Relaxed point defects in HgZnGe2As4 (I-4)

Each is one defect in a periodic cell, named by the atoms that it adds and removes. Nearby atoms may have rearranged, and its site needn't be the most stable one. Unless it was free, the lattice is the bulk crystal's, which may come from another functional.

One interstitial Ge atom (As24Ge13Hg6Zn6, charge +2), loosely relaxed in r2SCAN+rVV10:
49
Lattice="2.8963 -8.6889 -5.628 2.8963 8.6889 -5.628 8.6889 -2.8963 5.628" pbc="T T T"
Hg 5.823 -0.003 -11.17
Zn 5.839 -2.859 -8.402
Ge 8.739 -0.028 -8.372
As 7.215 -4.399 -7.087
As 4.467 -1.34 -7.08
As 7.206 1.379 -7.1
As 4.407 4.405 -7.087
As 10.245 -1.365 -7.028
Hg 2.927 -2.847 -5.658
Ge 5.85 -5.762 -5.64
Hg 8.672 -2.862 -5.607
Ge 5.836 0.021 -5.608
Hg 8.676 2.847 -5.578
Hg 2.904 2.902 -5.602
Ge 5.76 5.727 -5.568
Ge 11.596 0.017 -5.55
As 4.43 -4.44 -4.207
As 10.279 -4.333 -4.157
As 4.475 1.406 -4.166
As 7.175 -7.079 -4.053
As 7.178 -1.359 -4.131
As 13 -1.35 -4.132
As 10.234 1.404 -4.113
As 7.208 4.418 -4.131
As 4.477 7.178 -4.124
Ge 5.802 -2.93 -2.866
Zn 2.872 0.041 -2.938
Zn 2.931 -5.775 -2.796
Ge 11.651 -2.856 -2.769
Zn 8.732 -0.025 -2.799
Ge 5.821 2.918 -2.784
Zn 8.698 -5.558 -2.671
As 4.065 -1.719 -1.659
As 10.111 -1.504 -1.458
As 10.156 4.362 -1.51
As 10.089 -7.335 -1.424
As 7.233 -4.197 -1.376
As 1.63 1.443 -1.385
As 7.386 1.555 -1.442
Hg 5.399 -0.122 -0.35
Ge 8.68 -2.811 -0.019
Ge 8.821 3.003 0.001
Ge 6.94 1.289 1.322
As 10.031 -4.236 1.399
As 7.356 -1.413 1.495
As 10.13 1.539 1.514
Ge 8.736 -5.758 2.822
Zn 5.796 -2.833 2.818
Ge 8.844 -0.039 2.957

One interstitial Ge atom (As24Ge13Hg6Zn6, charge +1, atomic moments summing to 0.6 μB), loosely relaxed in r2SCAN+rVV10:
49
Lattice="2.8963 -8.6889 -5.628 2.8963 8.6889 -5.628 8.6889 -2.8963 5.628" pbc="T T T"
Hg 5.762 -0.064 -11.087
Zn 5.741 -2.956 -8.429
Ge 8.639 0.005 -8.363
As 7.16 -4.425 -7.075
As 4.459 -1.34 -7.109
As 7.134 1.409 -7.066
As 4.35 4.454 -7.081
As 10.181 -1.33 -7.036
Hg 2.948 -2.869 -5.677
Ge 5.839 -5.794 -5.57
Hg 8.663 -2.897 -5.617
Ge 5.798 0.019 -5.593
Ge 11.572 0.035 -5.562
Hg 2.881 2.914 -5.582
Hg 8.687 2.895 -5.629
Ge 5.745 5.75 -5.58
As 4.425 -4.423 -4.173
As 10.305 -4.359 -4.203
As 7.179 4.424 -4.151
As 7.183 -1.355 -4.133
As 12.966 -1.329 -4.126
As 4.439 1.403 -4.142
As 10.208 1.427 -4.126
As 4.429 7.111 -4.077
As 7.159 -7.119 -4.02
Zn 2.914 -0.015 -2.877
Zn 2.879 -5.735 -2.778
Ge 5.853 -2.951 -2.846
Ge 11.622 -2.859 -2.788
Zn 8.713 0.007 -2.789
Ge 5.804 2.918 -2.771
Zn 8.776 -5.703 -2.713
As 10.175 4.539 -1.682
As 4.163 -1.713 -1.604
As 10.102 -1.497 -1.469
As 10.153 -7.405 -1.416
As 7.334 -4.247 -1.424
As 7.416 1.608 -1.431
As 1.69 1.308 -1.246
Hg 5.336 -0.032 -0.213
Ge 8.94 3.146 -0.14
Ge 8.707 -2.821 -0.015
Ge 7.238 1.296 1.275
As 10.085 -4.239 1.381
As 7.406 -1.38 1.471
As 9.984 1.5 1.47
Zn 5.717 -2.705 2.713
Ge 8.723 -5.708 2.773
Ge 8.946 -0.181 3.053

As in place of one Hg atom (As25Ge12Hg5Zn6, charge +3), relaxed in r2SCAN+rVV10:
48
Lattice="2.8963 -8.6889 -5.628 2.8963 8.6889 -5.628 8.6889 -2.8963 5.628" pbc="T T T"
Zn 5.712 -2.899 -8.428
As 10.135 -1.392 -7.158
As 7.118 -4.453 -7.133
As 4.405 -1.387 -7.062
As 4.423 4.392 -7.121
As 7.13 1.378 -7.038
Hg 8.626 -2.903 -5.658
Hg 2.909 2.872 -5.654
Ge 5.786 -5.775 -5.551
Ge 5.756 -0.014 -5.571
As 7.19 -7.163 -4.168
As 10.174 -4.4 -4.17
As 7.164 -1.382 -4.158
As 12.987 -1.422 -4.22
As 4.348 7.204 -4.223
As 4.419 -4.386 -4.147
As 4.396 1.392 -4.133
As 10.246 1.355 -4.143
As 7.133 4.438 -4.148
Ge 5.752 -8.599 -2.813
Zn 2.961 -5.802 -2.819
Zn 8.669 -5.772 -2.805
Ge 11.584 -2.974 -2.799
Ge 5.816 -2.895 -2.794
Zn 2.894 -0.053 -2.807
Zn 8.692 -0.019 -2.832
Ge 5.787 2.894 -2.796
As 10.048 -7.312 -1.491
As 7.318 -4.262 -1.454
As 4.321 -1.497 -1.474
As 10.103 -1.517 -1.51
As 7.391 1.581 -1.498
As 1.487 1.49 -1.422
As 10.094 4.287 -1.404
Ge 8.651 -8.692 -0.086
Ge 2.923 -2.888 -0.074
Hg 5.81 -5.785 -0.004
Hg 11.57 -5.834 -0.012
Ge 8.733 -2.901 -0.024
Hg 5.84 0.039 -0.021
Ge 8.68 2.875 0.119
As 10.091 -4.271 1.436
As 7.331 -1.535 1.409
As 10.08 1.451 1.492
Ge 8.766 -5.786 2.796
Zn 5.797 -2.853 2.78
Ge 8.615 -0.023 2.811
As 8.675 -2.899 5.611

As in place of one Zn atom (As25Ge12Hg6Zn5, charge +3), relaxed in r2SCAN+rVV10:
48
Lattice="2.8963 -8.6889 -5.628 2.8963 8.6889 -5.628 8.6889 -2.8963 5.628" pbc="T T T"
Zn 5.79 -2.912 -8.427
As 7.146 -4.416 -7.068
As 4.432 -1.377 -7.085
As 10.201 -1.355 -7.085
As 7.22 1.39 -7.041
As 4.342 4.4 -7.014
Hg 8.708 -2.927 -5.657
Ge 5.788 -5.847 -5.632
Ge 5.738 0 -5.583
As 7.201 -7.155 -4.187
As 10.26 -4.381 -4.187
As 4.403 -4.344 -4.247
As 7.157 -1.418 -4.209
As 12.981 -1.45 -4.246
As 10.183 1.351 -4.176
As 4.415 1.366 -4.115
As 7.157 4.4 -4.083
As 4.43 7.137 -4.147
Ge 5.841 -8.687 -2.884
As 2.879 -5.784 -2.823
Zn 8.702 -5.749 -2.849
Ge 5.793 -2.873 -2.751
Zn 2.889 -0.025 -2.803
Zn 8.634 -0.026 -2.836
Ge 5.771 2.878 -2.751
Ge 11.575 -2.913 -2.74
As 10.067 -7.312 -1.538
As 7.325 -4.266 -1.48
As 10.026 -1.53 -1.487
As 1.524 1.537 -1.512
As 7.326 1.526 -1.467
As 10.068 4.248 -1.46
As 4.263 -1.52 -1.449
Hg 11.455 -5.736 -0.073
Hg 0.127 -0.072 -0.092
Ge 8.694 -8.624 -0.03
Ge 2.967 -2.906 0.048
Ge 8.67 -2.89 0.013
Hg 5.815 -0.005 -0.02
Ge 8.703 2.883 0.014
Hg 5.823 -5.686 0.06
Hg 11.515 -0.126 0.056
As 10.044 -4.258 1.475
As 7.312 -1.509 1.459
As 10.088 1.528 1.459
Ge 8.65 -5.782 2.767
Zn 5.814 -2.873 2.822
Ge 8.7 0.002 2.784

As in place of one Zn atom (As25Ge12Hg6Zn5, charge +1), relaxed in r2SCAN+rVV10:
48
Lattice="2.8963 -8.6889 -5.628 2.8963 8.6889 -5.628 8.6889 -2.8963 5.628" pbc="T T T"
Zn 5.777 -2.917 -8.403
Ge 8.884 -0.17 -8.411
As 5.807 2.986 -8.211
As 7.286 1.112 -7.187
As 4.18 4.61 -7.15
As 7.148 -4.444 -7.054
As 10.335 -1.494 -7.001
As 4.406 -1.406 -7.041
Hg 8.578 2.817 -5.732
Ge 5.75 5.782 -5.654
Ge 5.78 -5.866 -5.592
Hg 8.683 -2.947 -5.602
Ge 5.83 -0.057 -5.603
Hg 2.91 2.867 -5.648
As 4.368 -4.378 -4.236
As 4.467 1.384 -4.202
As 10.176 1.413 -4.19
As 7.143 4.391 -4.223
As 7.198 -7.197 -4.143
As 10.268 -4.387 -4.118
As 7.162 -1.43 -4.13
As 13.089 -1.346 -4.139
As 4.473 7.118 -4.105
Zn 2.931 0.007 -2.877
Zn 8.687 -5.756 -2.817
Ge 5.774 -2.922 -2.765
Zn 8.692 0.006 -2.834
Ge 5.795 2.91 -2.804
Ge 11.396 3.066 -2.831
Ge 11.641 -2.872 -2.744
As 10.046 -7.343 -1.516
As 4.24 -1.531 -1.485
As 10.064 -1.513 -1.489
As 1.549 1.527 -1.526
As 7.334 1.549 -1.487
As 7.289 -4.294 -1.445
As 9.978 4.404 -1.404
Hg 5.776 0.024 -0.078
Ge 8.735 -8.648 0.05
Hg 11.398 -5.741 -0.045
Ge 8.662 -2.863 -0.025
Hg 0.162 -0.042 -0.017
Ge 8.685 2.913 0.025
As 7.306 -1.481 1.416
As 10.087 1.519 1.448
As 9.992 -4.214 1.473
Zn 5.787 -2.892 2.719
Ge 8.699 0 2.787

Hg in place of one As atom (As23Ge12Hg7Zn6, charge +1), relaxed in r2SCAN+rVV10:
48
Lattice="2.8963 -8.6889 -5.628 2.8963 8.6889 -5.628 8.6889 -2.8963 5.628" pbc="T T T"
Zn 5.773 -2.811 -8.43
As 10.185 -1.369 -7.164
Hg 7.166 1.225 -7.168
As 7.141 -4.372 -7.113
As 4.329 4.372 -7.074
As 4.407 -1.325 -7.03
Ge 5.842 -5.837 -5.688
Ge 5.753 5.754 -5.667
Hg 2.931 -2.998 -5.645
Hg 8.641 -2.831 -5.64
Hg 2.921 8.569 -5.596
Ge 5.613 0.154 -5.475
As 7.383 -7.196 -4.412
As 4.496 -4.502 -4.164
As 10.186 -4.358 -4.2
As 12.956 -1.46 -4.162
As 7.071 -1.342 -4.192
As 10.197 1.245 -4.194
As 7.057 4.344 -4.191
As 4.524 7.161 -4.138
As 4.209 1.368 -3.988
Ge 6.004 -8.58 -3.023
Zn 2.713 -5.602 -3.009
Zn 8.693 -5.807 -2.904
Ge 5.761 -2.891 -2.828
Ge 11.551 -2.909 -2.769
Zn 8.634 -0.078 -2.826
Ge 11.515 2.838 -2.843
Ge 5.704 2.866 -2.776
Zn 8.634 5.723 -2.845
Zn 2.716 -0.071 -2.722
As 7.325 -4.283 -1.55
As 10.046 -7.32 -1.508
As 4.227 -1.569 -1.491
As 7.344 1.553 -1.535
As 10.046 4.25 -1.48
As 10.03 -1.547 -1.449
As 1.425 1.532 -1.429
Hg 5.97 -0.165 -0.178
Ge 8.712 -8.74 -0.06
Ge 8.704 -2.97 0.006
Ge 8.655 2.919 0.001
Hg 11.495 -0.019 0.065
Hg 5.969 -5.626 0.162
As 10.055 -4.388 1.452
As 7.33 -1.6 1.467
As 10.029 1.576 1.489
Ge 8.664 0 2.795

Hg in place of one As atom (As23Ge12Hg7Zn6, charge +3), relaxed in r2SCAN+rVV10:
48
Lattice="2.8963 -8.6889 -5.628 2.8963 8.6889 -5.628 8.6889 -2.8963 5.628" pbc="T T T"
Zn 5.777 -2.86 -8.43
Hg 7.165 1.289 -7.195
As 7.159 -4.368 -7.096
As 4.387 -1.361 -7.055
As 10.184 -1.411 -7.115
As 4.31 4.39 -7.098
Ge 5.84 -5.847 -5.712
Hg 2.898 -3.005 -5.572
Hg 8.638 -2.852 -5.596
Hg 2.941 8.611 -5.639
Ge 5.584 0.041 -5.487
As 7.315 -7.176 -4.325
As 4.491 -4.512 -4.16
As 10.179 -4.374 -4.176
As 12.956 -1.461 -4.192
As 7.084 -1.337 -4.171
As 10.179 1.255 -4.185
As 7.067 4.386 -4.199
As 4.472 7.156 -4.157
As 4.256 1.443 -4.06
Ge 6.03 -8.731 -3.03
Zn 2.694 -5.612 -3.016
Zn 8.72 -5.82 -2.861
Ge 11.51 2.862 -2.869
Ge 5.771 -2.917 -2.832
Ge 11.549 -2.912 -2.784
Zn 2.808 -0.076 -2.784
Zn 8.631 -0.059 -2.801
Ge 5.742 2.888 -2.779
Zn 8.65 5.715 -2.846
As 10.067 -7.33 -1.495
As 7.319 -4.288 -1.542
As 4.257 -1.546 -1.483
As 10.03 -1.534 -1.455
As 1.476 1.512 -1.483
As 7.317 1.553 -1.492
As 10.045 4.263 -1.469
Ge 8.711 -8.731 -0.06
Ge 2.864 -2.934 -0.078
Hg 5.94 -0.137 -0.109
Ge 8.685 -2.941 -0.014
Hg 11.475 0.016 0.037
Ge 8.657 2.927 0.004
Hg 5.954 -5.639 0.166
As 10.035 -4.334 1.442
As 7.315 -1.582 1.492
As 10.019 1.577 1.482
Ge 8.681 -0.008 2.787

Hg in place of one As atom (As23Ge12Hg7Zn6, charge -1), relaxed in r2SCAN+rVV10:
48
Lattice="2.8963 -8.6889 -5.628 2.8963 8.6889 -5.628 8.6889 -2.8963 5.628" pbc="T T T"
Hg 5.8 -0.065 -11.148
Zn 5.788 -2.86 -8.426
As 7.159 -4.425 -7.09
As 10.213 -1.387 -7.13
Hg 7.186 1.522 -7.114
As 4.33 4.432 -7.077
As 4.383 -1.383 -7.045
Ge 11.584 -0.034 -5.66
Ge 5.834 -5.847 -5.641
Hg 8.649 -2.84 -5.634
Ge 5.724 0.081 -5.591
Hg 2.916 2.848 -5.551
Ge 5.779 5.737 -5.612
As 7.284 -7.251 -4.304
As 10.174 1.368 -4.269
As 4.492 -4.402 -4.228
As 10.207 -4.378 -4.188
As 7.092 -1.358 -4.174
As 12.989 -1.363 -4.101
As 7.108 4.438 -4.054
As 4.503 7.129 -4.146
As 4.324 1.302 -4.035
Ge 5.838 -8.636 -2.882
Zn 8.698 -5.837 -2.905
Zn 2.814 -5.505 -2.921
Zn 8.711 -0.039 -2.893
Ge 5.834 -2.922 -2.804
Ge 11.599 -2.908 -2.786
Ge 5.752 2.86 -2.783
Ge 11.514 2.878 -2.83
Zn 2.806 -0.068 -2.718
As 10.046 -7.36 -1.514
As 7.41 -4.283 -1.498
As 4.27 -1.612 -1.468
As 10.1 -1.5 -1.479
As 7.377 1.533 -1.535
As 1.461 1.503 -1.419
As 10.067 4.271 -1.431
Hg 11.531 -5.839 -0.051
Hg 5.907 -0.079 -0.149
Ge 8.748 -2.905 -0.017
Ge 8.676 2.904 0.01
Hg 5.814 -5.548 0.053
As 7.345 -1.559 1.442
As 10.057 -4.33 1.47
As 10.059 1.531 1.477
Ge 8.698 -0.023 2.807
Zn 5.835 -2.897 2.851

Hg in place of one As atom (As23Ge12Hg7Zn6, charge -3), relaxed in r2SCAN+rVV10:
48
Lattice="2.8963 -8.6889 -5.628 2.8963 8.6889 -5.628 8.6889 -2.8963 5.628" pbc="T T T"
Zn 5.793 -2.843 -8.439
As 10.132 -1.356 -7.273
Hg 6.557 1.587 -7.345
As 7.171 -4.416 -7.098
As 4.28 4.517 -7.117
As 4.416 -1.355 -7.019
Hg 8.724 2.398 -5.9
Hg 8.739 -2.855 -5.666
Ge 11.551 -0.17 -5.709
Ge 5.811 -5.813 -5.637
Hg 3.029 2.809 -5.574
Ge 5.831 5.648 -5.595
Ge 5.834 0.019 -5.495
Hg 2.997 8.464 -5.51
As 4.469 -4.303 -4.296
As 7.279 4.152 -4.313
As 7.212 -7.189 -4.228
As 13.063 -1.38 -4.221
As 10.285 1.282 -4.174
As 10.261 -4.361 -4.129
As 7.161 -1.443 -4.093
As 4.617 7.087 -4.082
As 4.378 1.269 -3.996
Zn 2.644 -5.359 -3.115
Zn 8.649 -5.74 -2.874
Zn 8.55 5.733 -2.935
Ge 5.83 -2.955 -2.761
Ge 11.682 -2.834 -2.781
Zn 8.711 -0.028 -2.829
Ge 5.799 2.895 -2.812
Ge 11.447 2.965 -2.779
Ge 5.685 -8.451 -2.709
Zn 2.783 -0.049 -2.713
As 9.96 -7.378 -1.537
As 4.256 -1.608 -1.454
As 10.112 -1.498 -1.451
As 7.341 1.531 -1.477
As 7.296 -4.345 -1.381
As 1.427 1.523 -1.405
As 9.955 4.36 -1.429
Hg 11.448 -5.797 -0.158
Hg 5.825 -0.05 -0.067
Ge 8.729 -2.919 -0.025
Ge 8.686 2.905 0.038
As 7.327 -1.573 1.445
As 10.034 -4.312 1.475
As 10.093 1.501 1.463
Ge 8.666 -0.005 2.804

Hg in place of one As atom (As23Ge12Hg7Zn6, charge +2, atomic moments summing to 0.6 μB), relaxed in r2SCAN+rVV10:
48
Lattice="2.8963 -8.6889 -5.628 2.8963 8.6889 -5.628 8.6889 -2.8963 5.628" pbc="T T T"
Zn 5.776 -2.846 -8.435
Hg 7.166 1.265 -7.19
As 7.154 -4.37 -7.104
As 10.182 -1.39 -7.14
As 4.319 4.379 -7.086
As 4.404 -1.347 -7.048
Ge 5.838 -5.835 -5.698
Ge 5.755 5.753 -5.687
Hg 2.912 -2.991 -5.61
Hg 8.639 -2.842 -5.614
Hg 2.927 8.589 -5.619
Ge 5.605 0.101 -5.49
As 7.349 -7.18 -4.368
As 4.491 -4.501 -4.161
As 10.185 -4.365 -4.188
As 12.955 -1.459 -4.177
As 7.077 -1.34 -4.182
As 10.185 1.251 -4.19
As 7.059 4.362 -4.196
As 4.496 7.157 -4.15
As 4.233 1.4 -4.023
Ge 6.014 -8.655 -3.028
Zn 2.706 -5.61 -3.011
Zn 8.714 -5.815 -2.879
Ge 11.512 2.848 -2.857
Ge 5.768 -2.903 -2.827
Ge 11.552 -2.912 -2.776
Zn 8.633 -0.071 -2.813
Ge 5.721 2.874 -2.778
Zn 8.638 5.718 -2.848
Zn 2.763 -0.069 -2.741
As 10.059 -7.327 -1.499
As 7.325 -4.288 -1.545
As 4.243 -1.558 -1.483
As 10.032 -1.541 -1.451
As 1.448 1.526 -1.451
As 7.331 1.553 -1.513
As 10.044 4.256 -1.478
Ge 8.709 -8.736 -0.06
Hg 5.954 -0.146 -0.141
Ge 8.697 -2.956 -0.003
Ge 8.656 2.924 0.001
Hg 11.487 -0.003 0.052
Hg 5.96 -5.632 0.162
As 10.046 -4.357 1.454
As 7.321 -1.592 1.478
As 10.022 1.573 1.482
Ge 8.671 -0.006 2.79

Hg in place of one As atom (As23Ge12Hg7Zn6, charge -2, atomic moments summing to 0.5 μB), relaxed in r2SCAN+rVV10:
48
Lattice="2.8963 -8.6889 -5.628 2.8963 8.6889 -5.628 8.6889 -2.8963 5.628" pbc="T T T"
Hg 5.815 -0.059 -11.132
Zn 5.785 -2.852 -8.426
As 10.23 -1.4 -7.165
Hg 7.084 1.5 -7.207
As 7.15 -4.416 -7.076
As 4.341 4.471 -7.074
As 4.399 -1.35 -7.046
Ge 11.563 -0.051 -5.662
Ge 5.82 -5.836 -5.623
Hg 8.663 -2.814 -5.643
Ge 5.768 0.09 -5.572
Hg 2.932 2.862 -5.575
Ge 5.792 5.743 -5.593
As 7.272 -7.245 -4.287
As 10.185 1.375 -4.251
As 4.457 -4.392 -4.231
As 10.213 -4.366 -4.177
As 7.086 -1.377 -4.147
As 12.997 -1.332 -4.126
As 7.139 4.414 -4.074
As 4.515 7.142 -4.126
As 4.335 1.313 -4.043
Zn 8.701 -5.83 -2.898
Zn 2.801 -5.537 -2.882
Zn 8.711 -0.037 -2.901
Ge 5.841 -8.628 -2.832
Ge 5.841 -2.96 -2.797
Ge 11.622 -2.879 -2.797
Ge 5.749 2.88 -2.782
Ge 11.519 2.893 -2.806
Zn 2.824 -0.067 -2.727
As 10.034 -7.368 -1.516
As 7.387 -4.33 -1.465
As 4.282 -1.616 -1.47
As 10.099 -1.495 -1.485
As 7.374 1.542 -1.535
As 1.471 1.501 -1.422
As 10.067 4.287 -1.416
Hg 11.535 -5.823 -0.082
Hg 5.898 -0.068 -0.141
Hg 5.756 -5.682 0.018
Ge 8.753 -2.92 -0.031
Ge 8.676 2.915 0.014
As 7.35 -1.567 1.428
As 10.065 -4.323 1.468
As 10.058 1.528 1.475
Zn 5.84 -2.912 2.837
Ge 8.694 -0.029 2.809

Hg in place of one Ge atom (As24Ge11Hg7Zn6, charge -2), relaxed in r2SCAN+rVV10:
48
Lattice="2.8963 -8.6889 -5.628 2.8963 8.6889 -5.628 8.6889 -2.8963 5.628" pbc="T T T"
Zn 5.839 -2.902 -8.388
Ge 8.682 0.018 -8.424
Zn 5.744 2.892 -8.363
As 4.413 -1.405 -7.141
As 10.202 -1.373 -7.086
As 7.149 1.35 -7.058
As 7.1 -4.387 -7.004
As 4.395 4.462 -7.049
Ge 5.753 -5.724 -5.579
Hg 2.902 -2.903 -5.639
Hg 8.629 -2.882 -5.612
Ge 5.712 -0.028 -5.63
Ge 11.588 0 -5.62
As 4.333 1.316 -4.258
As 7.144 -7.162 -4.174
As 10.251 -4.431 -4.223
As 12.964 -1.386 -4.156
As 10.197 1.371 -4.18
As 7.236 4.511 -4.221
As 4.442 7.167 -4.153
As 4.356 -4.416 -4.09
As 7.126 -1.34 -4.145
Zn 8.717 -5.79 -2.873
Zn 2.863 -0.005 -2.9
Ge 5.772 -2.869 -2.806
Ge 11.589 -2.938 -2.83
Zn 8.706 -0.023 -2.799
Hg 5.816 2.857 -2.803
Ge 11.563 2.882 -2.806
As 10.069 -7.328 -1.484
As 7.327 -4.264 -1.526
As 10.053 -1.584 -1.53
As 4.267 -1.455 -1.498
As 1.544 1.532 -1.453
As 10.049 4.248 -1.464
As 7.442 1.436 -1.393
Hg 11.535 -0.051 -0.057
Hg 5.789 -5.741 -0.029
Ge 8.677 -2.904 -0.01
Ge 2.962 -2.846 0
Hg 5.833 -0.001 0.014
Ge 8.751 2.816 0.032
As 10.022 -4.304 1.449
As 7.365 -1.52 1.502
As 10.149 1.512 1.505
Zn 5.804 -2.874 2.796
Ge 8.739 0.008 2.826
Hg 8.697 -2.918 5.605

Hg in place of one Ge atom (As24Ge11Hg7Zn6, charge -1, atomic moments summing to 0.6 μB), relaxed in r2SCAN+rVV10:
48
Lattice="2.8963 -8.6889 -5.628 2.8963 8.6889 -5.628 8.6889 -2.8963 5.628" pbc="T T T"
Zn 5.846 -2.915 -8.401
Ge 8.68 0.014 -8.424
Zn 5.748 2.89 -8.366
As 4.401 -1.425 -7.146
As 10.202 -1.374 -7.087
As 7.157 1.359 -7.059
As 4.398 4.46 -7.055
As 7.118 -4.373 -6.97
Ge 5.721 -0.037 -5.668
Ge 5.753 -5.733 -5.582
Hg 2.896 -2.904 -5.623
Hg 8.661 -2.866 -5.587
As 4.331 1.276 -4.251
As 7.142 -7.168 -4.166
As 10.247 -4.438 -4.204
As 12.971 -1.384 -4.157
As 10.196 1.368 -4.184
As 7.245 4.512 -4.219
As 4.355 -4.42 -4.093
As 7.114 -1.334 -4.145
As 4.445 7.156 -4.147
Zn 8.712 -5.802 -2.866
Zn 2.849 -0.015 -2.883
Hg 5.779 2.879 -2.861
Ge 5.766 -2.874 -2.815
Ge 11.597 -2.933 -2.844
Zn 8.693 -0.008 -2.813
Ge 11.557 2.88 -2.814
As 10.069 -7.323 -1.476
As 7.326 -4.261 -1.533
As 10.07 -1.563 -1.516
As 4.276 -1.454 -1.489
As 1.538 1.528 -1.452
As 10.06 4.257 -1.463
As 7.398 1.446 -1.387
Ge 8.695 -8.694 0.002
Hg 5.802 -5.737 -0.03
Ge 8.681 -2.9 -0.027
Ge 2.959 -2.849 -0.014
Hg 0.018 -0.024 -0.009
Hg 5.832 -0.009 0.039
Hg 11.55 -0.031 -0.042
Ge 8.747 2.83 0.013
As 10.018 -4.301 1.453
As 7.373 -1.527 1.503
As 10.141 1.507 1.506
Zn 5.807 -2.869 2.798
Ge 8.733 0.011 2.829

Zn in place of one As atom (As23Ge12Hg6Zn7, charge +1), relaxed in r2SCAN+rVV10:
48
Lattice="2.8963 -8.6889 -5.628 2.8963 8.6889 -5.628 8.6889 -2.8963 5.628" pbc="T T T"
Zn 5.759 -2.835 -8.441
As 10.172 -1.367 -7.155
As 7.143 -4.388 -7.115
Zn 7.186 1.316 -7.136
As 4.322 4.386 -7.067
As 4.439 -1.325 -7.033
Ge 5.841 -5.845 -5.678
Ge 5.741 5.783 -5.661
Hg 2.923 -2.97 -5.648
Hg 8.66 -2.863 -5.635
Ge 5.737 0.185 -5.575
Hg 2.917 8.586 -5.596
As 7.316 -7.222 -4.34
As 4.487 -4.499 -4.166
As 10.196 -4.387 -4.192
As 7.1 -1.348 -4.212
As 10.182 1.259 -4.21
As 7.047 4.344 -4.204
As 12.966 -1.449 -4.133
As 4.279 1.328 -4.057
As 4.505 7.174 -4.108
Zn 2.751 -5.615 -2.952
Ge 5.896 -8.541 -2.904
Zn 8.687 -5.819 -2.896
Ge 11.507 2.848 -2.856
Ge 5.761 -2.877 -2.846
Ge 11.561 -2.927 -2.771
Zn 2.76 -0.059 -2.753
Zn 8.639 -0.075 -2.826
Ge 5.699 2.854 -2.794
Zn 8.629 5.725 -2.85
As 7.316 -4.279 -1.561
As 10.054 -7.327 -1.499
As 4.234 -1.561 -1.489
As 10.035 -1.556 -1.459
As 7.327 1.54 -1.532
As 10.041 4.252 -1.477
As 1.449 1.516 -1.442
Ge 8.712 -8.742 -0.05
Hg 5.928 -0.133 -0.138
Ge 8.694 -2.964 0
Ge 8.656 2.9 -0.007
Hg 5.901 -5.664 0.086
Hg 11.512 -0.043 0.067
As 10.05 -4.372 1.452
As 7.32 -1.596 1.463
As 10.028 1.548 1.478
Ge 8.666 -0.014 2.799

Zn in place of one As atom (As23Ge12Hg6Zn7, charge -1), relaxed in r2SCAN+rVV10:
48
Lattice="2.8963 -8.6889 -5.628 2.8963 8.6889 -5.628 8.6889 -2.8963 5.628" pbc="T T T"
Hg 5.785 -0.037 -11.144
Zn 5.786 -2.859 -8.427
As 7.166 -4.421 -7.094
As 10.219 -1.374 -7.109
Zn 7.167 1.235 -7.129
As 4.37 4.432 -7.075
As 4.364 -1.412 -7.03
Ge 5.838 -5.835 -5.63
Hg 8.666 -2.856 -5.632
Ge 11.592 -0.015 -5.619
Ge 5.738 0.074 -5.646
Hg 2.919 2.858 -5.566
Ge 5.801 5.754 -5.603
As 10.15 1.446 -4.326
As 7.248 -7.238 -4.247
As 4.5 -4.409 -4.189
As 10.212 -4.386 -4.175
As 7.125 -1.331 -4.192
As 4.495 7.131 -4.153
As 4.372 1.326 -4.076
As 7.167 4.408 -4.121
As 13.017 -1.348 -4.034
Zn 8.672 -5.799 -2.866
Zn 8.735 0.017 -2.912
Ge 5.801 -8.648 -2.846
Zn 2.953 -5.587 -2.773
Ge 5.848 -2.879 -2.81
Ge 11.6 -2.913 -2.772
Ge 5.779 2.895 -2.805
Ge 11.529 2.885 -2.845
Zn 8.713 5.783 -2.787
Zn 2.84 -0.025 -2.74
As 10.04 -7.352 -1.498
As 7.359 -4.262 -1.465
As 4.274 -1.574 -1.468
As 10.089 -1.489 -1.488
As 7.364 1.54 -1.523
As 1.472 1.515 -1.419
As 10.076 4.276 -1.432
Hg 5.557 -5.74 -0.26
Hg 5.885 -0.048 -0.107
Hg 11.52 -5.863 -0.004
Ge 8.729 -2.885 -0.015
Ge 8.683 2.906 0.011
As 10.066 -4.296 1.475
As 7.34 -1.544 1.457
As 10.064 1.531 1.475
Ge 8.698 -0.009 2.816

Zn in place of one As atom (As23Ge12Hg6Zn7, charge -3), loosely relaxed in r2SCAN+rVV10:
48
Lattice="2.8963 -8.6889 -5.628 2.8963 8.6889 -5.628 8.6889 -2.8963 5.628" pbc="T T T"
Hg 5.749 -0.05 -11.134
Zn 5.786 -2.861 -8.43
Ge 8.643 0.024 -8.391
Zn 6.753 1.032 -7.448
As 10.23 -1.412 -7.22
As 7.168 -4.426 -7.087
As 4.398 4.457 -7.142
As 4.367 -1.434 -6.988
Hg 8.217 2.684 -6.208
Hg 8.71 -2.843 -5.667
Ge 5.798 -5.8 -5.604
Ge 11.517 -0.129 -5.584
Ge 5.791 0.025 -5.573
Hg 2.968 2.877 -5.632
Ge 5.794 5.723 -5.607
As 10.09 1.51 -4.414
As 7.176 -7.193 -4.174
As 4.462 -4.315 -4.232
As 7.213 4.273 -4.246
As 4.492 7.125 -4.169
As 10.243 -4.367 -4.138
As 7.164 -1.365 -4.138
As 4.377 1.325 -4.077
As 13.11 -1.284 -3.998
Zn 8.773 0.068 -2.937
Zn 8.667 5.699 -2.877
Zn 8.687 -5.771 -2.825
Ge 5.882 -2.915 -2.797
Ge 11.693 -2.88 -2.764
Ge 5.79 2.894 -2.81
Ge 11.484 2.872 -2.847
Zn 3.107 -5.611 -2.684
Zn 2.853 -0.025 -2.736
As 9.966 -7.417 -1.49
As 4.285 -1.589 -1.467
As 10.104 -1.489 -1.514
As 7.339 1.513 -1.492
As 7.306 -4.324 -1.39
As 1.467 1.51 -1.405
As 10.039 4.277 -1.427
Hg 11.388 -5.834 -0.059
Ge 8.719 -2.874 -0.036
Hg 5.791 -0.004 -0.039
Ge 8.667 2.902 0.027
As 7.325 -1.543 1.443
As 10.026 -4.264 1.495
As 10.063 1.505 1.469
Ge 8.679 -0.017 2.832
